Relaxed structures: P63/mmc ScAl3C3(0001) on Pn-3m Cu2O(111)

6 cells of ScAl3C3(0001) on 2 of Cu2O(111), with [01-10] along [10-1]; the film is strained by +3.6% and +3.6% in the plane and −1.4% along its normal. The learned potential PET-MAD placed the film on the substrate, for up to three pairs of terminations. DFT then relaxed up to 6 Å on each side of the interface, with the rest of the substrate held and the rest of the film rigid, and the same atoms of each slab alone.

The interface (54 Al, 54 C, 72 Cu, 36 O and 18 Sc atoms), relaxed in r2SCAN+rVV10:
234
Lattice="5.996 0 0 0 10.3853 0 0 0 60.48" pbc="T T F"
O 2.998 1.244 7.585
O 0.001 6.436 7.585
Cu 1.519 0.443 8.24
Cu 4.517 5.636 8.24
Cu 4.487 0.474 8.256
Cu 2.973 2.923 8.252
Cu 1.489 5.667 8.256
Cu 5.971 8.116 8.252
Cu 0.065 2.376 8.469
Cu 3.063 7.569 8.469
O 2.997 4.708 8.742
O 5.995 9.9 8.742
O 5.98 3.453 10.031
O 2.982 8.646 10.031
Cu 3.002 4.97 10.581
Cu 5.988 5.177 10.609
Cu 0.004 10.162 10.581
Cu 2.99 10.37 10.609
Cu 1.473 2.617 10.703
Cu 4.5 2.603 10.696
Cu 1.502 7.796 10.696
Cu 4.471 7.809 10.703
O 2.985 1.713 11.217
O 5.983 6.906 11.217
O 0 0 12.415
O 2.998 5.193 12.415
Cu 0 1.731 13.027
Cu 2.998 1.731 13.027
Cu 1.499 4.327 13.027
Cu 4.497 4.327 13.027
Cu 0 6.923 13.027
Cu 2.998 6.923 13.027
Cu 1.499 9.52 13.027
Cu 4.497 9.52 13.027
O 0 3.462 13.639
O 2.998 8.654 13.639
O 2.998 1.731 14.863
O 0 6.923 14.863
Cu 1.499 0.865 15.475
Cu 4.497 0.865 15.475
Cu 0 3.462 15.475
Cu 2.998 3.462 15.475
Cu 1.499 6.058 15.475
Cu 4.497 6.058 15.475
Cu 0 8.654 15.475
Cu 2.998 8.654 15.475
O 0 0 16.087
O 2.998 5.193 16.087
O 0 3.462 17.311
O 2.998 8.654 17.311
Cu 0 0 17.923
Cu 2.998 0 17.923
Cu 1.499 2.596 17.923
Cu 4.497 2.596 17.923
Cu 0 5.193 17.923
Cu 2.998 5.193 17.923
Cu 1.499 7.789 17.923
Cu 4.497 7.789 17.923
O 2.998 1.731 18.535
O 0 6.923 18.535
O 0 0 19.759
O 2.998 5.193 19.759
Cu 0 1.731 20.371
Cu 2.998 1.731 20.371
Cu 1.499 4.327 20.371
Cu 4.497 4.327 20.371
Cu 0 6.923 20.371
Cu 2.998 6.923 20.371
Cu 1.499 9.52 20.371
Cu 4.497 9.52 20.371
O 0 3.462 20.983
O 2.998 8.654 20.983
O 2.998 1.731 22.206
O 0 6.923 22.206
Cu 1.499 0.865 22.819
Cu 4.497 0.865 22.819
Cu 0 3.462 22.819
Cu 2.998 3.462 22.819
Cu 1.499 6.058 22.819
Cu 4.497 6.058 22.819
Cu 0 8.654 22.819
Cu 2.998 8.654 22.819
O 3.001 5.204 23.431
O 5.99 10.384 23.509
O 5.843 3.572 24.617
O 3.276 8.598 24.621
Cu 2.967 10.367 25.004
Cu 1.347 2.601 25.06
Cu 4.324 2.634 25.054
Cu 0.07 5.349 25.111
Cu 2.942 4.867 25.245
Cu 4.822 7.815 25.328
Cu 5.648 0.27 25.351
Cu 1.783 7.865 25.387
O 2.84 1.71 25.608
O 0.343 6.942 25.99
Cu 1.381 10.104 26.963
Cu 1.098 4.204 27.144
O 2.861 4.618 27.077
O 5.501 0.484 27.251
Cu 3.514 0.81 27.285
Cu 3.227 6.43 27.269
O 5.372 3.778 27.529
O 4.275 7.915 27.497
Cu 0.874 7.204 27.846
Cu 2.989 3.117 28.378
Cu 2.689 8.725 28.387
Sc 5.602 2.162 28.675
Sc 5.303 9.211 28.653
Sc 5.21 5.36 28.833
Cu 2.187 0.586 29.211
C 0.416 7.343 29.793
C 3.473 2.135 29.967
C 0.391 0.461 30.242
C 3.5 9.158 30.214
C 0.339 3.91 30.269
C 3.523 5.592 30.281
Al 1.513 5.659 30.578
Al 1.504 2.312 30.748
Al 4.403 7.354 30.675
Al 1.44 8.994 30.663
Al 4.391 0.51 30.757
Al 4.314 3.81 30.803
Al 0.452 0.459 32.504
Al 0.414 3.954 32.517
Al 3.43 5.647 32.525
Al 3.43 9.12 32.611
C 4.425 0.477 32.73
C 1.452 2.201 32.725
C 1.427 5.675 32.686
C 4.455 7.397 32.696
C 1.427 9.086 32.691
C 4.404 3.885 32.761
Al 0.441 7.369 32.833
Al 3.421 2.181 32.923
Al 4.43 0.458 34.703
Al 1.432 2.188 34.703
Al 4.43 3.919 34.703
Al 1.432 5.65 34.703
Al 4.43 7.381 34.703
Al 1.432 9.112 34.703
C 0.433 0.458 35.384
C 3.431 2.189 35.384
C 0.433 3.92 35.384
C 3.431 5.651 35.384
C 0.433 7.382 35.384
C 3.431 9.113 35.384
Sc 2.432 0.458 36.831
Sc 5.43 2.189 36.831
Sc 2.432 3.92 36.831
Sc 5.43 5.65 36.831
Sc 2.432 7.381 36.831
Sc 5.43 9.112 36.831
C 4.431 0.458 38.281
C 1.433 2.189 38.281
C 4.431 3.92 38.281
C 1.433 5.65 38.281
C 4.431 7.381 38.281
C 1.433 9.112 38.281
Al 0.434 0.458 38.957
Al 3.432 2.188 38.957
Al 0.434 3.919 38.957
Al 3.432 5.65 38.957
Al 0.434 7.381 38.957
Al 3.432 9.112 38.957
C 0.432 0.457 40.944
Al 4.429 0.457 40.942
Al 1.431 2.188 40.942
C 3.43 2.188 40.944
C 0.432 3.919 40.944
Al 4.429 3.918 40.942
Al 1.431 5.649 40.942
C 3.43 5.649 40.944
C 0.432 7.38 40.944
Al 4.429 7.38 40.942
Al 1.431 9.111 40.942
C 3.43 9.111 40.944
Al 0.434 0.457 42.931
Al 3.432 2.188 42.931
Al 0.434 3.919 42.931
Al 3.432 5.65 42.931
Al 0.434 7.381 42.931
Al 3.432 9.112 42.931
C 4.43 0.457 43.611
C 1.432 2.187 43.611
C 4.43 3.918 43.611
C 1.432 5.649 43.611
C 4.43 7.38 43.611
C 1.432 9.111 43.611
Sc 2.433 0.458 45.059
Sc 5.431 2.189 45.059
Sc 2.433 3.92 45.059
Sc 5.431 5.65 45.059
Sc 2.433 7.381 45.059
Sc 5.431 9.112 45.059
C 0.432 0.458 46.509
C 3.43 2.188 46.509
C 0.432 3.919 46.509
C 3.43 5.65 46.509
C 0.432 7.381 46.509
C 3.43 9.112 46.509
Al 4.43 0.459 47.187
Al 1.432 2.19 47.187
Al 4.43 3.921 47.187
Al 1.432 5.652 47.187
Al 4.43 7.383 47.187
Al 1.432 9.114 47.187
C 1.436 2.188 49.133
C 1.436 5.649 49.133
C 1.436 9.111 49.133
Al 0.433 0.458 49.167
C 4.43 0.456 49.231
Al 3.433 2.188 49.23
Al 0.433 3.919 49.167
C 4.43 3.918 49.231
Al 3.433 5.649 49.23
Al 0.433 7.381 49.167
C 4.43 7.38 49.231
Al 3.433 9.111 49.23
Al 1.288 2.19 51.08
Al 1.288 5.652 51.08
Al 1.288 9.113 51.08
Al 4.565 0.455 51.306
Al 4.565 3.916 51.306
Al 4.565 7.378 51.306
C 0.547 0.459 51.688
C 0.547 3.921 51.688
C 0.547 7.382 51.688
C 3.296 2.19 51.905
C 3.296 5.652 51.905
C 3.296 9.113 51.905
Sc 2.298 0.461 52.906
Sc 2.298 3.923 52.906
Sc 2.298 7.385 52.906

The strained slab of P63/mmc ScAl3C3(0001) alone (54 Al, 54 C and 18 Sc atoms), relaxed in r2SCAN+rVV10:
126
Lattice="5.996 0 0 0 10.3853 0 0 0 38.4" pbc="T T F"
Sc 5.363 2.185 7.255
Sc 5.36 5.647 7.258
Sc 5.362 9.11 7.256
C 0.354 0.455 8.202
C 0.353 3.917 8.199
C 0.353 7.378 8.199
C 3.564 2.186 8.423
C 3.565 5.648 8.435
C 3.564 9.11 8.425
Al 1.607 2.187 8.858
Al 1.605 5.648 8.858
Al 1.607 9.11 8.858
Al 4.311 0.456 9.05
Al 4.313 3.914 9.051
Al 4.313 7.381 9.052
C 1.461 2.186 10.918
C 1.46 5.648 10.919
C 1.461 9.11 10.918
Al 0.459 0.455 10.957
C 4.464 0.455 11.009
Al 3.466 2.186 10.989
Al 0.459 3.917 10.96
C 4.464 3.916 11.009
Al 3.466 5.647 10.977
Al 0.459 7.379 10.961
C 4.464 7.379 11.01
Al 3.466 9.11 10.987
Al 4.461 0.455 12.959
Al 1.463 2.186 12.959
Al 4.461 3.917 12.959
Al 1.463 5.647 12.959
Al 4.461 7.378 12.959
Al 1.463 9.109 12.959
C 0.464 0.456 13.64
C 3.462 2.187 13.64
C 0.464 3.917 13.64
C 3.462 5.648 13.64
C 0.464 7.379 13.64
C 3.462 9.11 13.64
Sc 2.463 0.455 15.087
Sc 5.461 2.186 15.087
Sc 2.463 3.917 15.087
Sc 5.461 5.648 15.087
Sc 2.463 7.378 15.087
Sc 5.461 9.109 15.087
C 4.462 0.455 16.537
C 1.464 2.186 16.537
C 4.462 3.917 16.537
C 1.464 5.648 16.537
C 4.462 7.378 16.537
C 1.464 9.109 16.537
Al 0.466 0.455 17.213
Al 3.463 2.186 17.213
Al 0.466 3.917 17.213
Al 3.463 5.647 17.213
Al 0.466 7.378 17.213
Al 3.463 9.109 17.213
C 0.463 0.454 19.201
Al 4.46 0.454 19.198
Al 1.462 2.185 19.198
C 3.461 2.185 19.201
C 0.463 3.916 19.201
Al 4.46 3.916 19.198
Al 1.462 5.646 19.198
C 3.461 5.647 19.201
C 0.463 7.378 19.201
Al 4.46 7.377 19.198
Al 1.462 9.108 19.198
C 3.461 9.108 19.201
Al 0.466 0.454 21.187
Al 3.464 2.185 21.187
Al 0.466 3.916 21.187
Al 3.464 5.647 21.187
Al 0.466 7.378 21.187
Al 3.464 9.109 21.187
C 4.461 0.454 21.867
C 1.463 2.185 21.867
C 4.461 3.915 21.867
C 1.463 5.646 21.867
C 4.461 7.377 21.867
C 1.463 9.108 21.867
Sc 2.464 0.455 23.315
Sc 5.462 2.186 23.315
Sc 2.464 3.917 23.315
Sc 5.462 5.648 23.315
Sc 2.464 7.378 23.315
Sc 5.462 9.109 23.315
C 0.464 0.455 24.765
C 3.462 2.186 24.765
C 0.464 3.917 24.765
C 3.462 5.647 24.765
C 0.464 7.378 24.765
C 3.462 9.109 24.765
Al 4.461 0.457 25.443
Al 1.463 2.187 25.443
Al 4.461 3.918 25.443
Al 1.463 5.649 25.443
Al 4.461 7.38 25.443
Al 1.463 9.111 25.443
Al 0.464 0.455 27.423
C 1.467 2.185 27.389
Al 0.464 3.917 27.423
C 1.467 5.647 27.389
Al 0.464 7.378 27.423
C 1.467 9.108 27.389
C 4.461 0.453 27.487
Al 3.464 2.185 27.486
C 4.461 3.915 27.487
Al 3.464 5.646 27.486
C 4.461 7.377 27.487
Al 3.464 9.108 27.486
Al 1.32 2.187 29.336
Al 1.32 5.649 29.336
Al 1.32 9.111 29.336
Al 4.596 0.452 29.562
Al 4.596 3.913 29.562
Al 4.596 7.375 29.562
C 0.579 0.456 29.944
C 0.579 3.918 29.944
C 0.579 7.38 29.944
C 3.328 2.187 30.161
C 3.328 5.649 30.161
C 3.328 9.111 30.161
Sc 2.329 0.459 31.162
Sc 2.329 3.92 31.162
Sc 2.329 7.382 31.162
